Relaxed structures: P-3m1 Ba5Ta4O15(0001) on Fd-3m Si(111)

3 cells of Ba5Ta4O15(0001) on 7 of Si(111), with [1-100] along [2-31]; the film is strained by +1.5% and +1.5% in the plane and −0.9% along its normal. The learned potential PET-MAD placed the film on the substrate, for up to three pairs of terminations. DFT then relaxed up to 6 Å on each side of the interface, with the rest of the substrate held and the rest of the film rigid, and the same atoms of each slab alone.

The interface (30 Ba, 7 H, 90 O, 112 Si and 24 Ta atoms), relaxed in r2SCAN+rVV10:
263
Lattice="-1.9202 9.9774 0 -7.6806 -6.6516 0 0 0 64" pbc="T T F"
H -5.749 -3.32 7.617
H -7.669 0.006 7.617
H -3.829 0.006 7.617
H -9.589 3.332 7.617
H -5.749 3.332 7.617
H -1.909 3.332 7.617
H -3.829 6.657 7.617
Si -5.752 -3.322 9.111
Si -7.672 0.004 9.111
Si -3.832 0.004 9.111
Si -9.592 3.33 9.111
Si -5.752 3.33 9.111
Si -1.911 3.33 9.111
Si -3.832 6.655 9.111
Si -7.673 -2.215 9.867
Si -3.833 -2.215 9.867
Si -5.753 1.111 9.867
Si -1.913 1.111 9.867
Si -7.673 4.437 9.867
Si -3.833 4.437 9.867
Si -1.912 7.763 9.867
Si -7.671 -2.214 12.216
Si -3.831 -2.214 12.216
Si -5.751 1.112 12.216
Si -1.911 1.112 12.216
Si -7.671 4.438 12.216
Si -3.831 4.438 12.216
Si -1.911 7.764 12.216
Si -7.671 -4.431 12.995
Si -5.751 -1.106 12.995
Si -1.911 -1.106 12.995
Si -7.671 2.22 12.995
Si -3.831 2.22 12.995
Si -5.751 5.546 12.995
Si -1.91 5.546 12.995
Si -7.681 -4.434 15.342
Si -5.76 -1.109 15.342
Si -1.92 -1.109 15.342
Si -7.681 2.217 15.342
Si -3.84 2.217 15.342
Si -5.76 5.543 15.342
Si -1.92 5.543 15.342
Si -5.76 -3.326 16.126
Si -7.681 0 16.126
Si -3.84 0 16.126
Si 0 0 16.126
Si -5.76 3.326 16.126
Si -1.92 3.326 16.126
Si -3.84 6.652 16.126
Si -5.76 -3.326 18.478
Si -7.681 0 18.478
Si -3.84 0 18.478
Si 0 0 18.478
Si -5.76 3.326 18.478
Si -1.92 3.326 18.478
Si -3.84 6.652 18.478
Si -7.681 -2.217 19.262
Si -3.84 -2.217 19.262
Si -5.76 1.109 19.262
Si -1.92 1.109 19.262
Si -7.681 4.434 19.262
Si -3.84 4.434 19.262
Si -1.92 7.76 19.262
Si -7.681 -2.217 21.613
Si -3.84 -2.217 21.613
Si -5.76 1.109 21.613
Si -1.92 1.109 21.613
Si -7.681 4.434 21.613
Si -3.84 4.434 21.613
Si -1.92 7.76 21.613
Si -7.681 -4.434 22.397
Si -5.76 -1.109 22.397
Si -1.92 -1.109 22.397
Si -7.681 2.217 22.397
Si -3.84 2.217 22.397
Si -5.76 5.543 22.397
Si -1.92 5.543 22.397
Si -7.681 -4.434 24.749
Si -5.76 -1.109 24.749
Si -1.92 -1.109 24.749
Si -7.681 2.217 24.749
Si -3.84 2.217 24.749
Si -5.76 5.543 24.749
Si -1.92 5.543 24.749
Si -5.76 -3.326 25.533
Si -7.681 0 25.533
Si -3.84 0 25.533
Si 0 0 25.533
Si -5.76 3.326 25.533
Si -1.92 3.326 25.533
Si -3.84 6.652 25.533
Si -5.755 -3.325 27.896
Si -7.676 -0.001 27.905
Si -3.839 -0.008 27.912
Si -0.008 -0.001 27.897
Si -5.763 3.31 27.893
Si -1.914 3.317 27.903
Si -3.841 6.647 27.9
Si -7.676 -2.22 28.682
Si -3.835 -2.228 28.699
Si -5.755 1.102 28.704
Si -1.923 1.103 28.704
Si -7.679 4.429 28.654
Si -3.845 4.421 28.655
Si -1.921 7.756 28.676
Si -3.869 4.45 31.032
Si -7.683 4.476 31.019
Si -7.603 -2.212 31.06
Si -3.856 -2.155 31.081
Si -5.742 1.123 31.084
Si -1.888 1.148 31.088
Si -1.896 7.858 31.059
Si -1.892 5.583 31.258
Si -1.912 -1.078 31.741
Si -7.642 2.262 31.726
Si -3.82 2.254 31.725
Si -5.761 5.597 31.679
Si -7.665 -4.399 31.795
Si -5.762 -1.07 31.855
Ba -3.888 -0.041 34.588
Ba -7.734 4.387 34.593
Ba -1.974 5.484 34.637
O -7.691 -3.53 34.881
O -4.749 -2.698 34.869
O -6.963 -0.579 34.879
O -1.181 0.537 34.866
O -8.589 1.738 34.878
O -5.76 1.993 34.863
O -2.829 2.838 34.865
O -5.024 4.97 34.869
O -3.845 7.548 34.861
Ta -7.096 1.058 35.716
Ta -1.341 2.158 35.719
Ta -5.181 6.605 35.711
Ba -6.457 -2.27 36.858
Ba -4.543 3.274 36.855
Ba -2.617 8.816 36.856
O -7.393 -5.099 37.168
O -3.544 -1.664 37.166
O -8.445 -0.051 37.169
O -5.472 0.445 37.168
O -2.681 1.059 37.167
O -7.382 2.769 37.168
O -1.631 3.88 37.165
O -6.522 5.492 37.166
O -3.55 5.99 37.164
Ta -3.9 -0.054 38.211
Ta -7.739 4.381 38.211
Ta -1.98 5.49 38.215
O -6.138 -3.934 39.41
O -8.06 -1.715 39.41
O -5.181 -1.164 39.41
O -2.3 -0.607 39.41
Ba -7.101 1.055 39.41
O -4.218 1.609 39.41
Ba -1.341 2.163 39.41
O -9.021 3.271 39.41
O -6.14 3.828 39.41
O -3.261 4.379 39.41
Ba -5.181 6.598 39.41
O -2.298 7.152 39.41
Ta -6.461 -2.271 40.622
Ta -4.541 3.272 40.622
Ta -2.62 8.815 40.622
O -7.71 -3.365 41.646
O -4.887 -2.805 41.644
O -6.781 -0.643 41.647
O -1.02 0.466 41.647
O -8.727 1.63 41.644
O -5.79 2.178 41.646
O -2.967 2.738 41.644
O -4.861 4.9 41.647
O -3.87 7.721 41.646
Ba -3.901 -0.054 41.892
Ba -7.742 4.38 41.892
Ba -1.981 5.489 41.892
Ta -7.101 1.056 43.08
Ta -1.341 2.164 43.08
Ta -5.181 6.598 43.08
O -7.504 -5.124 43.931
O -3.468 -1.747 43.932
O -8.412 0.061 43.931
O -5.584 0.419 43.931
O -2.652 1.17 43.931
O -7.308 2.687 43.932
O -1.547 3.796 43.932
O -6.492 5.604 43.931
O -3.664 5.962 43.931
Ba -6.461 -2.271 44.449
Ba -4.541 3.272 44.449
Ba -2.621 8.815 44.449
Ba -3.902 -0.053 46.053
Ba -7.742 4.381 46.053
Ba -1.982 5.49 46.053
O -7.715 -3.486 46.572
O -4.78 -2.748 46.569
O -6.885 -0.578 46.571
O -1.124 0.531 46.571
O -8.62 1.686 46.569
O -5.795 2.057 46.572
O -2.86 2.795 46.569
O -4.965 4.965 46.571
O -3.875 7.6 46.572
Ta -7.101 1.055 47.421
Ta -1.341 2.164 47.421
Ta -5.181 6.598 47.421
Ba -6.461 -2.271 48.61
Ba -4.541 3.272 48.61
Ba -2.621 8.815 48.61
O -7.393 -5.061 48.856
O -3.575 -1.683 48.855
O -8.412 -0.068 48.855
O -5.473 0.482 48.856
O -2.652 1.041 48.855
O -7.415 2.751 48.855
O -1.655 3.86 48.855
O -6.492 5.475 48.855
O -3.553 6.025 48.856
Ta -3.901 -0.053 49.879
Ta -7.741 4.381 49.879
Ta -1.98 5.489 49.879
O -6.138 -3.934 51.091
O -8.06 -1.715 51.091
O -5.181 -1.164 51.091
O -2.3 -0.607 51.091
Ba -7.101 1.055 51.091
O -4.218 1.609 51.091
Ba -1.341 2.163 51.091
O -9.021 3.271 51.091
O -6.14 3.828 51.091
O -3.261 4.379 51.091
Ba -5.181 6.598 51.091
O -2.298 7.152 51.091
Ta -6.462 -2.27 52.301
Ta -4.542 3.273 52.301
Ta -2.622 8.816 52.301
O -7.657 -3.405 53.34
O -4.878 -2.738 53.336
O -6.844 -0.666 53.338
O -1.084 0.443 53.338
O -8.718 1.696 53.336
O -5.736 2.138 53.34
O -2.958 2.805 53.336
O -4.924 4.877 53.338
O -3.816 7.681 53.34
Ba -3.905 -0.055 53.651
Ba -7.745 4.38 53.651
Ba -1.985 5.488 53.651
Ta -7.106 1.057 54.794
Ta -1.345 2.165 54.794
Ta -5.186 6.6 54.794
O -7.574 -5.255 55.626
O -3.322 -1.736 55.625
O -8.495 0.184 55.629
O -5.654 0.288 55.626
O -2.734 1.293 55.629
O -7.162 2.698 55.625
O -1.401 3.807 55.625
O -6.575 5.727 55.629
O -3.733 5.831 55.626
Ba -6.468 -2.275 55.937
Ba -4.548 3.268 55.937
Ba -2.627 8.811 55.937

The strained slab of P-3m1 Ba5Ta4O15(0001) alone (30 Ba, 90 O and 24 Ta atoms), relaxed in r2SCAN+rVV10:
144
Lattice="-1.9202 9.9774 0 -7.6806 -6.6516 0 0 0 34.56" pbc="T T F"
Ba -3.895 -0.051 6.63
Ba -7.734 4.386 6.631
Ba -1.972 5.49 6.631
O -7.635 -3.606 6.903
O -4.707 -2.623 6.903
O -7.022 -0.579 6.904
O -1.264 0.529 6.903
O -8.546 1.814 6.903
O -5.713 1.937 6.904
O -2.787 2.921 6.904
O -5.103 4.963 6.904
O -3.792 7.479 6.903
Ta -7.095 1.058 7.746
Ta -1.335 2.165 7.746
Ta -5.174 6.6 7.746
Ba -6.454 -2.269 8.884
Ba -4.534 3.274 8.885
Ba -2.614 8.817 8.883
O -7.392 -5.122 9.194
O -3.515 -1.656 9.194
O -8.456 -0.032 9.193
O -5.472 0.422 9.195
O -2.695 1.076 9.194
O -7.356 2.778 9.195
O -1.596 3.887 9.195
O -6.535 5.51 9.194
O -3.552 5.965 9.195
Ta -3.894 -0.052 10.242
Ta -7.735 4.382 10.242
Ta -1.974 5.491 10.242
O -6.132 -3.933 11.44
O -8.054 -1.714 11.44
O -5.175 -1.163 11.44
O -2.294 -0.606 11.44
Ba -7.095 1.056 11.44
O -4.212 1.61 11.44
Ba -1.335 2.164 11.44
O -9.015 3.272 11.44
O -6.134 3.829 11.44
O -3.254 4.38 11.44
Ba -5.175 6.598 11.44
O -2.291 7.153 11.44
Ta -6.454 -2.27 12.652
Ta -4.534 3.273 12.652
Ta -2.614 8.816 12.652
O -7.704 -3.365 13.675
O -4.881 -2.804 13.674
O -6.774 -0.642 13.676
O -1.014 0.467 13.676
O -8.721 1.631 13.674
O -5.784 2.178 13.675
O -2.961 2.739 13.674
O -4.854 4.901 13.676
O -3.864 7.721 13.675
Ba -3.895 -0.053 13.922
Ba -7.735 4.381 13.922
Ba -1.975 5.49 13.922
Ta -7.095 1.056 15.109
Ta -1.335 2.165 15.109
Ta -5.175 6.599 15.109
O -7.498 -5.123 15.96
O -3.461 -1.746 15.961
O -8.406 0.062 15.961
O -5.577 0.419 15.96
O -2.646 1.171 15.961
O -7.302 2.688 15.961
O -1.541 3.797 15.961
O -6.486 5.605 15.961
O -3.657 5.962 15.96
Ba -6.455 -2.27 16.479
Ba -4.535 3.273 16.479
Ba -2.614 8.816 16.479
Ba -3.896 -0.052 18.082
Ba -7.736 4.382 18.082
Ba -1.976 5.491 18.082
O -7.709 -3.485 18.601
O -4.774 -2.747 18.598
O -6.878 -0.577 18.601
O -1.118 0.532 18.601
O -8.614 1.687 18.598
O -5.788 2.058 18.601
O -2.854 2.796 18.598
O -4.958 4.966 18.601
O -3.868 7.601 18.601
Ta -7.095 1.056 19.45
Ta -1.334 2.165 19.45
Ta -5.175 6.599 19.45
Ba -6.455 -2.27 20.639
Ba -4.535 3.273 20.639
Ba -2.615 8.816 20.639
O -7.387 -5.06 20.885
O -3.568 -1.682 20.885
O -8.406 -0.067 20.885
O -5.466 0.483 20.885
O -2.645 1.042 20.885
O -7.409 2.752 20.885
O -1.648 3.861 20.885
O -6.486 5.476 20.885
O -3.546 6.026 20.885
Ta -3.894 -0.053 21.908
Ta -7.735 4.382 21.908
Ta -1.974 5.49 21.908
O -6.132 -3.933 23.12
O -8.054 -1.714 23.12
O -5.175 -1.163 23.12
O -2.294 -0.606 23.12
Ba -7.095 1.056 23.12
O -4.212 1.61 23.12
Ba -1.335 2.164 23.12
O -9.015 3.272 23.12
O -6.134 3.829 23.12
O -3.254 4.38 23.12
Ba -5.175 6.598 23.12
O -2.291 7.153 23.12
Ta -6.456 -2.269 24.33
Ta -4.536 3.274 24.33
Ta -2.615 8.817 24.33
O -7.65 -3.404 25.369
O -4.872 -2.737 25.366
O -6.838 -0.665 25.367
O -1.077 0.444 25.367
O -8.712 1.697 25.366
O -5.73 2.139 25.369
O -2.951 2.806 25.366
O -4.918 4.878 25.367
O -3.81 7.682 25.369
Ba -3.899 -0.054 25.68
Ba -7.739 4.381 25.68
Ba -1.979 5.489 25.68
Ta -7.099 1.058 26.824
Ta -1.339 2.166 26.824
Ta -5.179 6.601 26.824
O -7.567 -5.254 27.656
O -3.315 -1.736 27.655
O -8.489 0.185 27.658
O -5.647 0.289 27.656
O -2.728 1.293 27.658
O -7.156 2.699 27.655
O -1.395 3.807 27.655
O -6.568 5.728 27.658
O -3.727 5.832 27.656
Ba -6.462 -2.274 27.966
Ba -4.541 3.269 27.966
Ba -2.621 8.812 27.966
